Relaxed structures from a DFT study of these cases:
- Fe on Ga's site with added H near the interface of amorphous Al2O3 on amorphous InGaZnO4
- Fe on Ga's site near the interface of amorphous Al2O3 on amorphous InGaZnO4

They can include metastable forms and reference structures, such as a clean host or a free molecule. Learned potentials proposed many of the starting structures, and made any amorphous part.

A periodic cell (Al52FeGa19HIn20O158Zn20, charge +1, net moment 1 μB), relaxed in r2SCAN:
271
Lattice="11 0 0 0 11 0 0 0 25.6374" pbc="T T T"
O 7.583 9.482 0.223
O 0.284 9.913 0.243
Ga 8.309 3.751 0.314
In 2.582 3.943 0.504
Zn 6.95 0.253 0.674
Zn 3.553 0.534 0.67
O 5.709 7.192 0.665
Ga 5.701 5.302 1.074
O 8.979 5.324 1.101
In 3.579 7.509 1.086
O 1.394 7.716 1.139
In 9.418 9.083 1.055
O 5.853 3.222 1.177
In 10.958 6.136 1.167
O 3.847 5.38 1.33
O 3.087 2.189 1.648
O 9.089 2.656 1.61
Zn 10.994 2.886 1.639
O 3.348 9.815 1.604
O 0.417 0.963 1.747
Zn 1.47 9.641 1.845
O 0.938 4.463 2.188
O 5.838 0.279 2.354
O 9.65 7.538 2.54
O 8.807 10.594 2.47
Ga 5.803 2.11 2.573
O 6.397 5.552 2.865
Zn 8.453 5.81 2.955
Ga 10.379 0.296 3.096
O 4.289 7.697 3.099
Ga 2.842 2.007 3.442
Zn 8.856 2.871 3.506
O 0.411 9.722 3.51
In 4.275 9.874 3.498
O 1.057 6.707 3.717
O 7.161 2.09 3.833
O 4.595 2.673 3.891
Zn 4.975 4.685 3.946
Ga 1.34 4.866 3.981
Ga 10.743 7.974 3.973
In 7.378 10.913 4.119
O 2.914 0.351 4.19
O 9.37 4.541 4.259
Zn 2.874 7.113 4.287
In 6.027 7.313 4.287
O 1.644 3.001 4.378
O 10.114 1.462 4.5
O 6.031 9.378 4.467
O 3.208 5.181 4.58
O 7.925 6.877 4.994
Zn 1.603 10.168 5.056
O 2.955 8.814 5.165
Ga 5.719 2.421 5.494
O 6.163 4.235 5.519
O 8.768 10.057 5.472
Zn 0.133 2.941 5.659
O 10.654 8.111 5.778
O 6.583 0.888 5.943
O 0.852 4.904 5.921
In 8.294 4.976 5.958
O 5.054 6.825 6.127
In 2.797 4.039 6.391
In 9.769 0.533 6.484
O 4.153 2.325 6.603
In 8.656 8.224 6.558
Zn 0.278 6.531 6.753
O 0.835 10.742 6.755
O 9.734 2.624 7.044
In 3.861 8.256 6.972
Zn 2.75 0.917 7.096
O 1.509 2.517 7.195
Zn 5.655 5.345 7.292
O 4.132 10.351 7.346
O 9.382 6.302 7.405
O 1.727 7.681 7.675
In 6.344 10.814 7.657
O 7.434 4.382 7.768
O 7.045 8.81 7.773
Ga 0.828 9.314 7.947
O 8.431 0.415 8.141
O 4.016 4.508 8.054
In 8.073 2.538 8.534
Ga 4.4 2.7 8.57
O 6.058 1.874 8.686
O 10.123 9.079 8.658
In 0.182 3.031 8.755
Zn 8.472 5.515 9.025
O 3.336 1.154 9.117
O 4.179 8.267 9.122
O 6.033 6.112 9.177
Ga 3.871 10.185 9.249
O 1.954 9.769 9.421
O 10.957 1.12 9.563
Zn 2.23 7.58 9.638
In 6.349 8.154 9.629
O 9.406 3.817 9.699
O 5.708 10.348 9.784
O 1.53 3.999 10.005
In 9.371 10.916 9.984
Zn 1.682 0.584 10.125
O 8.319 7.086 10.244
Ga 9.961 7.945 10.155
Ga 4.843 5.281 10.254
O 4.473 3.46 10.409
O 0.452 6.937 10.406
Zn 6.085 1.196 10.559
O 8.035 1.455 10.58
O 3.29 6.354 10.751
Ga 2.771 3.182 11.172
O 9.761 9.388 11.338
H 2.978 5.665 11.497
In 0.652 5.223 11.556
O 2.16 1.549 11.698
In 9.076 2.755 11.795
O 3.481 9.336 11.821
O 5.487 6.019 11.939
Fe 4.391 7.628 11.856
Zn 7.6 6.341 12.019
O 6.007 8.534 12.006
O 5.197 1.215 12.232
O 10.879 3.499 12.354
O 2.729 4.591 12.382
O 8.166 4.576 12.406
Zn 5.05 10.334 12.492
O 10.087 0.972 12.793
Ga 0.908 1.271 13.017
Ga 9.841 9.019 13.155
O 8.379 7.774 13.268
Ga 2.326 9.072 13.273
Zn 4.336 5.08 13.401
O 3.447 7.3 13.398
O 0.585 8.265 13.392
O 0.267 5.614 13.606
Ga 5.885 2.088 13.654
O 7.75 2.199 13.694
Ga 6.764 8.448 13.826
O 1.597 10.747 13.817
O 5.836 3.904 13.931
Al 7.733 4.081 14.047
O 6.295 10.202 14.096
Al 0.017 3.954 14.159
O 1.005 2.486 14.346
Al 0.585 6.964 14.618
O 9.534 9.939 14.694
In 9.293 1.073 14.807
O 9.382 3.698 14.889
O 7.496 5.596 15.03
O 3.149 9.213 15.028
O 5.763 7.612 15.231
O 5.322 1.479 15.348
Al 3.7 7.507 15.284
O 4.164 5.702 15.354
O 2.01 6.74 15.564
Al 1.99 10.45 15.567
O 10.249 7.253 15.705
Al 6.187 10.961 15.684
O 3.088 3.411 15.811
Al 5.861 5.7 15.83
O 0.672 4.275 16.01
Al 1.431 2.514 16.086
Al 2.47 5.057 16.054
Al 8.667 6.506 16.067
O 7.82 0.356 16.229
Al 9.879 8.988 16.201
O 2.285 0.991 16.285
O 0.563 9.665 16.335
Al 4.608 2.773 16.405
O 8.193 8.252 16.358
O 10.556 1.867 16.507
Al 9.783 3.54 16.706
O 5.779 4.097 16.744
O 5.546 9.756 16.79
Al 6.533 8.226 16.938
O 8.931 5.138 17.197
O 8.078 2.81 17.298
O 3.945 7.673 17.27
O 6.657 6.388 17.374
Al 7.282 4.332 17.644
O 2.791 10.182 17.707
Al 7.899 1.151 17.806
O 2.504 5.239 17.82
O 4.323 1.951 17.922
Al 4.228 9.303 17.864
O 1.568 2.592 18.038
Al 1.062 9.604 18.04
Al 2.67 1.057 18.133
Al 2.751 6.884 18.346
O 10.175 9.104 18.42
O 10.343 3.518 18.502
O 1.387 7.963 18.543
Al 10.904 1.783 18.618
Al 1.168 4.31 18.645
O 6.485 0.524 18.652
O 6.744 8.502 18.715
O 0.893 0.205 18.808
O 9.338 0.805 18.754
O 0.13 5.755 18.873
Al 9.47 5.06 19.211
Al 7.213 6.791 19.159
Al 10.714 7.446 19.239
O 7.479 4.763 19.345
O 8.958 6.856 19.31
Al 5.131 1.524 19.477
O 4.566 9.342 19.648
Al 9.493 10.278 19.621
Al 6.391 9.968 19.807
O 3.357 0.904 19.882
O 3.47 6.738 19.949
O 1.89 4.246 20.34
O 0.466 1.915 20.425
O 5.959 6.397 20.363
O 6.006 2.811 20.454
O 8.016 10.158 20.5
Al 0.989 0.198 20.699
Al 6.163 4.632 20.804
Al 4.855 7.768 20.762
O 2.091 9.765 20.842
O 5.582 0.36 20.885
O 9.78 4.725 20.936
Al 3.773 10.489 20.947
O 0.125 7.494 20.971
O 10.473 10.333 21.044
Al 2.957 5.477 21.069
Al 1.3 2.999 21.473
O 6.213 8.787 21.468
O 4.386 4.576 21.643
Al 6.611 1.668 21.826
Al 0.059 5.802 21.803
Al 1.676 8.182 21.769
O 3.619 8.233 22.019
Al 7.607 9.621 22.139
O 1.823 6.284 22.153
O 8.28 2.346 22.251
O 7.204 4.859 22.309
Al 8.892 4.202 22.393
O 1.001 0.473 22.514
O 2.695 2.46 22.5
O 0.431 3.972 22.632
O 3.875 10.937 22.759
Al 4.147 3.371 22.924
Al 10.619 10.239 22.853
O 6.999 0.106 23.009
O 9.077 9.082 22.986
O 5.618 2.404 23.13
O 9.795 5.953 23.082
Al 2.469 0.853 23.301
O 0.778 8.861 23.271
O 5.037 6.437 23.615
Al 4.152 7.905 23.647
Al 6.593 5.761 23.718
Al 5.358 10.83 23.743
Al 9.287 7.469 23.768
Al 8.718 1.726 23.873
O 10.011 0.531 24.179
O 9.324 3.549 24.211
O 7.59 7.17 24.201
Al 0.113 3.932 24.333
O 5.366 9.125 24.255
O 4.065 3.476 24.692
O 2.835 8.047 24.776
O 2.15 0.528 24.961
Al 5.721 2.646 25.025
Al 1.051 8.397 25.014
O 6.704 4.609 25.105
O 5.205 0.811 25.232
O 7.512 1.955 25.181
O 1.007 5.146 25.218
O 10.277 7.664 25.232
Al 6.564 8.225 25.208
O 0.592 2.573 25.349
Al 0.447 0.741 25.504

A periodic cell (Al52FeGa19HIn20O158Zn20, charge +2), relaxed in r2SCAN:
271
Lattice="11 0 0 0 11 0 0 0 25.6374" pbc="T T T"
O 7.567 9.491 0.217
O 0.264 9.919 0.227
Ga 8.3 3.761 0.307
In 2.574 3.958 0.506
O 5.688 7.196 0.64
Zn 6.951 0.265 0.688
Zn 3.534 0.557 0.67
In 9.404 9.093 1.039
Ga 5.691 5.312 1.063
O 8.971 5.335 1.092
In 3.57 7.525 1.079
O 1.386 7.73 1.138
O 5.84 3.241 1.167
In 10.952 6.144 1.163
O 3.838 5.393 1.339
O 9.087 2.669 1.603
Zn 10.994 2.899 1.632
O 3.325 9.849 1.62
O 0.406 0.97 1.733
O 3.082 2.206 1.663
Zn 1.447 9.662 1.827
O 0.938 4.475 2.187
O 5.824 0.304 2.371
O 8.772 10.621 2.443
O 9.639 7.558 2.526
Ga 5.778 2.14 2.568
O 6.393 5.579 2.851
Zn 8.448 5.828 2.941
Ga 10.344 0.323 3.07
O 4.296 7.727 3.084
Ga 2.839 2.045 3.459
Zn 8.855 2.904 3.495
O 0.384 9.751 3.489
In 4.254 9.912 3.503
O 1.033 6.715 3.711
O 7.146 2.141 3.819
O 4.591 2.72 3.899
Zn 4.964 4.731 3.933
Ga 1.326 4.881 3.988
Ga 10.732 7.998 3.956
In 7.353 10.949 4.103
Zn 2.855 7.133 4.223
O 2.927 0.414 4.267
O 9.389 4.569 4.251
In 6.036 7.347 4.263
O 1.627 3.029 4.384
O 10.104 1.491 4.478
O 6.002 9.417 4.499
O 3.202 5.215 4.596
O 7.936 6.905 4.961
Zn 1.558 10.216 5.026
O 2.904 8.846 5.097
O 8.75 10.088 5.442
Ga 5.758 2.489 5.474
O 6.179 4.305 5.506
Zn 0.155 2.971 5.678
O 10.658 8.155 5.763
O 6.64 0.972 5.948
O 0.868 4.943 5.95
In 8.309 5.009 5.943
O 5.07 6.852 6.109
In 9.752 0.571 6.443
In 2.821 4.13 6.441
In 8.659 8.25 6.51
O 4.204 2.441 6.623
O 0.815 10.795 6.734
Zn 0.285 6.58 6.75
In 3.855 8.32 6.86
Zn 2.806 0.988 6.988
O 9.768 2.65 7.05
O 1.56 2.572 7.213
O 4.173 10.442 7.234
Zn 5.685 5.385 7.279
O 9.381 6.342 7.39
In 6.388 10.848 7.62
O 1.722 7.733 7.653
O 7.067 8.847 7.727
O 7.447 4.398 7.758
Ga 0.825 9.36 7.907
O 8.46 0.441 8.132
O 4.06 4.569 8.156
In 8.093 2.558 8.532
Ga 4.43 2.706 8.592
O 6.082 1.871 8.716
O 10.148 9.119 8.68
In 0.214 3.075 8.763
O 4.198 8.344 8.938
Zn 8.488 5.536 9.008
O 3.361 1.169 9.08
Ga 3.9 10.252 9.12
O 6.056 6.112 9.214
O 1.99 9.825 9.373
In 6.298 8.154 9.52
O 10.974 1.19 9.625
Zn 2.266 7.746 9.63
O 9.426 3.841 9.686
O 5.712 10.32 9.785
O 1.595 4.045 10.014
In 9.411 10.929 9.967
Zn 1.715 0.632 10.091
Ga 4.743 5.263 10.151
O 8.336 7.097 10.239
Ga 9.986 7.953 10.152
O 4.471 3.441 10.449
O 0.522 7.007 10.428
Zn 6.135 1.154 10.574
O 8.071 1.459 10.584
O 3.466 6.629 10.698
Ga 2.776 3.202 11.219
O 9.756 9.394 11.338
In 0.797 5.292 11.568
O 2.2 1.542 11.705
In 9.143 2.769 11.763
O 3.395 9.168 11.895
O 5.43 5.867 11.973
Zn 7.612 6.289 11.967
Fe 4.349 7.38 11.973
O 5.802 8.388 12.081
O 5.237 1.117 12.247
O 10.914 3.578 12.332
O 8.127 4.528 12.402
O 2.74 4.54 12.511
Zn 4.933 10.254 12.476
O 10.126 0.989 12.781
Ga 0.932 1.298 13.013
Ga 9.771 9.007 13.139
H 2.853 6.216 13.221
O 8.301 7.768 13.213
Zn 4.446 4.705 13.349
O 3.214 7.134 13.329
Ga 2.168 9.154 13.252
O 0.513 8.273 13.435
O 0.358 5.648 13.624
Ga 5.98 1.921 13.683
O 7.821 2.139 13.722
Ga 6.736 8.403 13.896
O 1.588 10.791 13.877
O 5.897 3.738 14.002
Al 0.042 3.983 14.142
Al 7.758 4.036 14.057
O 6.258 10.153 14.095
O 1.014 2.51 14.335
Al 0.545 6.984 14.684
O 9.494 9.908 14.685
In 9.332 1.031 14.807
O 9.404 3.751 14.876
O 7.45 5.578 15.011
O 3.108 9.119 14.951
O 5.679 7.582 15.245
O 4.139 5.672 15.297
O 5.335 1.406 15.375
Al 3.676 7.477 15.425
O 1.997 6.725 15.595
Al 2.02 10.406 15.624
O 10.194 7.228 15.745
Al 6.196 10.896 15.709
O 3.097 3.38 15.808
Al 5.828 5.662 15.834
O 0.683 4.267 16.017
Al 1.425 2.497 16.076
Al 2.462 5.016 16.058
Al 8.604 6.474 16.087
O 7.832 0.286 16.24
Al 9.829 8.978 16.214
O 2.281 0.979 16.284
O 8.123 8.241 16.299
O 0.538 9.628 16.314
Al 4.609 2.725 16.403
O 10.548 1.855 16.472
Al 9.774 3.525 16.691
O 5.752 4.075 16.758
O 5.505 9.709 16.798
Al 6.5 8.197 16.966
O 8.894 5.102 17.195
O 8.061 2.768 17.265
O 3.918 7.642 17.302
O 6.643 6.374 17.361
O 2.758 10.13 17.623
Al 7.263 4.277 17.652
Al 7.889 1.114 17.8
O 2.503 5.214 17.823
O 4.308 1.92 17.924
Al 4.201 9.283 17.896
O 1.551 2.574 18.031
Al 1.019 9.578 18.027
Al 2.651 1.043 18.129
Al 2.712 6.851 18.381
O 10.136 9.088 18.393
O 10.322 3.493 18.488
O 1.358 7.946 18.54
O 6.47 0.491 18.644
Al 10.894 1.766 18.627
Al 1.154 4.288 18.641
O 9.333 0.786 18.746
O 6.734 8.475 18.725
O 0.893 0.184 18.789
O 0.113 5.733 18.85
Al 9.455 5.033 19.206
Al 7.195 6.757 19.166
Al 10.689 7.418 19.233
O 7.459 4.737 19.342
O 8.94 6.831 19.29
Al 5.116 1.491 19.479
Al 9.472 10.261 19.62
O 4.546 9.316 19.653
Al 6.377 9.943 19.82
O 3.34 0.855 19.867
O 3.444 6.722 19.969
O 1.867 4.234 20.338
O 0.459 1.895 20.416
O 5.987 2.785 20.449
O 5.933 6.369 20.356
O 8.001 10.149 20.505
Al 0.984 0.177 20.692
Al 6.137 4.605 20.808
Al 4.843 7.741 20.781
O 2.072 9.739 20.828
O 5.564 0.334 20.883
O 9.766 4.71 20.93
O 0.108 7.469 20.959
O 10.466 10.313 21.029
Al 3.756 10.454 20.965
Al 2.936 5.455 21.084
Al 1.28 2.983 21.473
O 6.207 8.765 21.459
O 4.367 4.553 21.641
Al 6.598 1.65 21.828
Al 0.045 5.784 21.806
Al 1.656 8.167 21.767
O 3.606 8.25 22.016
Al 7.591 9.611 22.147
O 8.263 2.34 22.248
O 1.808 6.278 22.16
O 7.184 4.851 22.302
Al 8.871 4.195 22.39
O 0.991 0.458 22.502
O 2.678 2.448 22.494
O 0.42 3.969 22.628
Al 10.605 10.232 22.846
O 3.86 10.933 22.763
Al 4.129 3.354 22.927
O 6.981 0.099 23.006
O 9.067 9.078 22.983
O 5.6 2.387 23.129
O 9.776 5.944 23.076
Al 2.452 0.846 23.3
O 0.762 8.851 23.261
O 5.023 6.445 23.574
Al 4.141 7.914 23.645
Al 6.577 5.766 23.705
Al 9.277 7.463 23.764
Al 5.343 10.839 23.753
Al 8.708 1.73 23.873
O 10.001 0.535 24.167
O 9.312 3.549 24.204
O 7.575 7.176 24.188
O 5.355 9.13 24.248
Al 0.101 3.939 24.329
O 4.052 3.476 24.691
O 2.824 8.057 24.773
O 2.135 0.532 24.96
Al 5.712 2.649 25.023
Al 1.038 8.398 25.007
O 6.692 4.618 25.093
O 5.195 0.816 25.244
O 7.502 1.96 25.18
O 0.998 5.154 25.212
O 10.268 7.662 25.226
Al 6.555 8.233 25.198
O 0.583 2.58 25.341
Al 0.429 0.749 25.494

A periodic cell (Al52FeGa19HIn20O158Zn20, charge +2), relaxed in r2SCAN:
271
Lattice="11 0 0 0 11 0 0 0 25.6374" pbc="T T T"
O 7.572 9.476 0.224
O 0.269 9.91 0.236
Ga 8.296 3.739 0.304
In 2.574 3.945 0.493
Zn 6.934 0.247 0.663
Zn 3.535 0.543 0.656
O 5.707 7.178 0.651
Ga 5.695 5.295 1.073
O 8.978 5.314 1.082
In 3.579 7.506 1.058
O 1.39 7.713 1.131
In 9.407 9.078 1.053
O 5.858 3.219 1.182
In 10.954 6.133 1.151
O 3.841 5.378 1.329
O 3.081 2.196 1.639
O 9.071 2.653 1.617
Zn 10.978 2.887 1.624
O 3.344 9.814 1.581
O 0.407 0.964 1.736
Zn 1.467 9.642 1.824
O 0.931 4.459 2.183
O 5.845 0.278 2.361
O 9.639 7.531 2.543
O 8.799 10.58 2.488
Ga 5.817 2.11 2.581
O 6.405 5.548 2.872
Zn 8.463 5.791 2.929
Ga 10.371 0.302 3.084
O 4.315 7.699 3.069
Ga 2.849 2.015 3.432
Zn 8.852 2.862 3.513
O 0.407 9.726 3.492
In 4.297 9.884 3.455
O 1.046 6.705 3.715
O 7.158 2.082 3.866
O 4.6 2.676 3.895
Zn 4.988 4.68 3.958
Ga 1.352 4.865 3.965
Ga 10.74 7.983 3.966
In 7.381 10.902 4.14
O 2.938 0.36 4.174
Zn 2.869 7.124 4.203
O 9.361 4.541 4.258
In 6.047 7.313 4.268
O 1.665 3.007 4.392
O 10.127 1.46 4.501
O 6.028 9.371 4.472
O 3.218 5.198 4.574
O 7.928 6.895 5.031
Zn 1.611 10.19 5.004
O 2.956 8.829 5.095
Ga 5.71 2.395 5.502
O 8.775 10.068 5.51
O 6.147 4.216 5.556
Zn 0.124 2.963 5.652
O 10.69 8.147 5.78
O 0.863 4.908 5.904
O 6.543 0.849 5.959
In 8.294 4.99 5.954
O 5.075 6.816 6.136
In 2.804 4.035 6.37
In 9.793 0.547 6.496
O 4.125 2.291 6.612
In 8.682 8.236 6.587
Zn 0.295 6.538 6.693
O 0.904 10.765 6.743
In 3.861 8.249 6.868
O 9.739 2.627 7.038
Zn 2.691 0.924 7.116
O 1.5 2.551 7.203
Zn 5.67 5.329 7.308
O 9.433 6.314 7.396
O 4.202 10.199 7.455
O 1.825 7.702 7.619
In 6.388 10.812 7.708
O 7.47 4.421 7.783
O 7.07 8.809 7.824
Ga 0.854 9.318 7.907
O 4 4.498 8.074
O 8.456 0.421 8.163
In 8.094 2.557 8.513
Ga 4.388 2.681 8.562
O 10.158 9.054 8.615
O 6.072 1.907 8.652
In 0.225 3.048 8.783
Zn 8.573 5.504 9.008
O 3.341 1.107 9.09
O 5.926 6.118 9.153
Ga 3.926 10.187 9.33
O 1.978 9.726 9.406
O 10.971 1.102 9.513
Zn 2.159 7.575 9.573
O 9.453 3.818 9.677
In 6.402 8.111 9.664
O 4.26 8.311 9.651
O 5.762 10.437 9.872
O 1.647 3.932 10.026
In 9.367 10.959 10.025
Zn 1.673 0.547 10.097
Ga 9.966 7.929 10.114
Ga 4.669 5.276 10.16
O 8.316 7.061 10.219
O 4.487 3.424 10.409
O 0.441 6.905 10.368
Zn 6.102 1.325 10.555
O 8.052 1.527 10.576
O 3.173 6.395 10.73
Ga 2.836 3.094 11.251
O 9.733 9.367 11.301
In 0.956 5.249 11.563
Fe 4.117 7.687 11.587
O 2.179 1.446 11.694
In 9.136 2.823 11.76
O 5.339 6.051 11.847
O 3.391 9.324 11.899
Zn 7.518 6.302 11.957
O 5.814 8.448 11.96
O 5.199 1.241 12.23
O 10.923 3.582 12.312
Zn 5.134 10.347 12.343
O 8.105 4.569 12.376
O 2.763 4.375 12.569
O 10.097 0.99 12.727
Ga 0.906 1.282 13.01
Ga 9.749 8.984 13.115
H 2.855 6.436 13.166
O 8.251 7.786 13.17
Zn 4.455 4.894 13.281
O 3.337 7.273 13.285
Ga 2.183 9.166 13.321
O 0.519 8.273 13.394
O 0.414 5.644 13.585
Ga 5.939 2.038 13.675
O 7.795 2.188 13.71
Ga 6.637 8.399 13.783
O 1.547 10.79 13.908
O 5.891 3.855 13.956
Al 7.761 4.084 14.041
O 6.259 10.177 14.041
Al 0.053 3.991 14.116
O 0.981 2.493 14.33
Al 0.55 6.981 14.646
O 9.5 9.923 14.642
In 9.314 1.053 14.778
O 9.408 3.78 14.847
O 7.461 5.614 14.996
O 3.115 9.167 14.985
O 5.686 7.609 15.212
O 4.139 5.695 15.271
O 5.329 1.451 15.35
Al 3.692 7.499 15.364
O 2.004 6.753 15.553
O 10.186 7.24 15.684
Al 2.007 10.429 15.658
Al 6.184 10.923 15.655
O 3.083 3.399 15.806
Al 5.829 5.67 15.802
O 0.678 4.285 15.989
Al 2.462 5.042 16.026
Al 1.418 2.518 16.066
Al 8.6 6.501 16.085
O 7.819 0.307 16.203
Al 9.829 8.99 16.16
O 2.28 1.006 16.29
O 8.149 8.265 16.328
O 0.517 9.646 16.328
Al 4.592 2.747 16.401
O 10.533 1.871 16.456
Al 9.77 3.543 16.669
O 5.749 4.091 16.736
O 5.506 9.74 16.762
Al 6.503 8.224 16.934
O 8.056 2.781 17.241
O 8.894 5.118 17.179
O 6.645 6.394 17.332
O 3.926 7.66 17.271
Al 7.261 4.29 17.632
O 2.745 10.144 17.617
Al 7.885 1.125 17.773
O 2.491 5.236 17.795
O 4.303 1.939 17.921
Al 4.201 9.302 17.864
O 1.538 2.594 18.026
Al 1.003 9.585 18.043
Al 2.641 1.064 18.131
Al 2.723 6.87 18.353
O 10.153 9.096 18.437
O 10.312 3.508 18.474
O 1.363 7.95 18.535
O 6.47 0.506 18.631
Al 10.884 1.783 18.621
Al 1.151 4.309 18.627
O 9.325 0.795 18.73
O 6.715 8.491 18.704
O 0.89 0.202 18.789
O 0.105 5.745 18.849
Al 7.187 6.775 19.142
Al 9.447 5.044 19.197
Al 10.685 7.432 19.236
O 7.452 4.746 19.323
O 8.931 6.84 19.283
Al 5.117 1.506 19.469
O 4.536 9.334 19.632
Al 9.468 10.278 19.621
Al 6.371 9.957 19.802
O 3.335 0.874 19.863
O 3.451 6.727 19.945
O 1.87 4.243 20.324
O 5.936 6.382 20.343
O 0.45 1.91 20.413
O 5.988 2.796 20.444
O 7.992 10.156 20.495
Al 0.975 0.192 20.691
Al 6.14 4.617 20.796
Al 4.838 7.754 20.754
O 2.065 9.751 20.825
O 5.561 0.346 20.871
O 9.76 4.716 20.923
Al 3.751 10.468 20.948
O 0.101 7.478 20.963
O 10.454 10.336 21.036
Al 2.939 5.466 21.066
O 6.195 8.777 21.447
Al 1.285 2.994 21.462
O 4.369 4.564 21.634
Al 6.596 1.655 21.819
Al 0.043 5.789 21.798
Al 1.653 8.172 21.761
O 3.604 8.242 22.004
O 1.808 6.281 22.146
Al 7.587 9.611 22.133
O 8.264 2.338 22.241
O 7.183 4.852 22.297
Al 8.871 4.194 22.382
O 0.989 0.467 22.502
O 2.68 2.455 22.488
O 0.418 3.97 22.62
Al 10.601 10.236 22.845
O 3.858 10.932 22.753
Al 4.134 3.361 22.918
O 6.979 0.097 22.997
O 9.06 9.075 22.977
O 5.604 2.392 23.123
O 9.779 5.942 23.076
Al 2.453 0.851 23.293
O 0.759 8.855 23.26
O 5.022 6.437 23.592
Al 4.141 7.907 23.631
Al 6.576 5.755 23.708
Al 5.341 10.829 23.739
Al 9.275 7.461 23.759
Al 8.707 1.722 23.863
O 9.998 0.526 24.169
O 9.309 3.542 24.2
O 7.577 7.163 24.189
O 5.357 9.121 24.247
Al 0.098 3.931 24.321
O 4.057 3.47 24.687
O 2.822 8.045 24.759
O 2.132 0.528 24.952
Al 5.714 2.645 25.02
Al 1.038 8.394 25.002
O 6.688 4.6 25.095
O 5.196 0.809 25.231
O 7.504 1.949 25.175
O 1 5.141 25.207
O 10.266 7.659 25.226
Al 6.557 8.22 25.198
O 0.572 2.572 25.339
Al 0.429 0.74 25.493
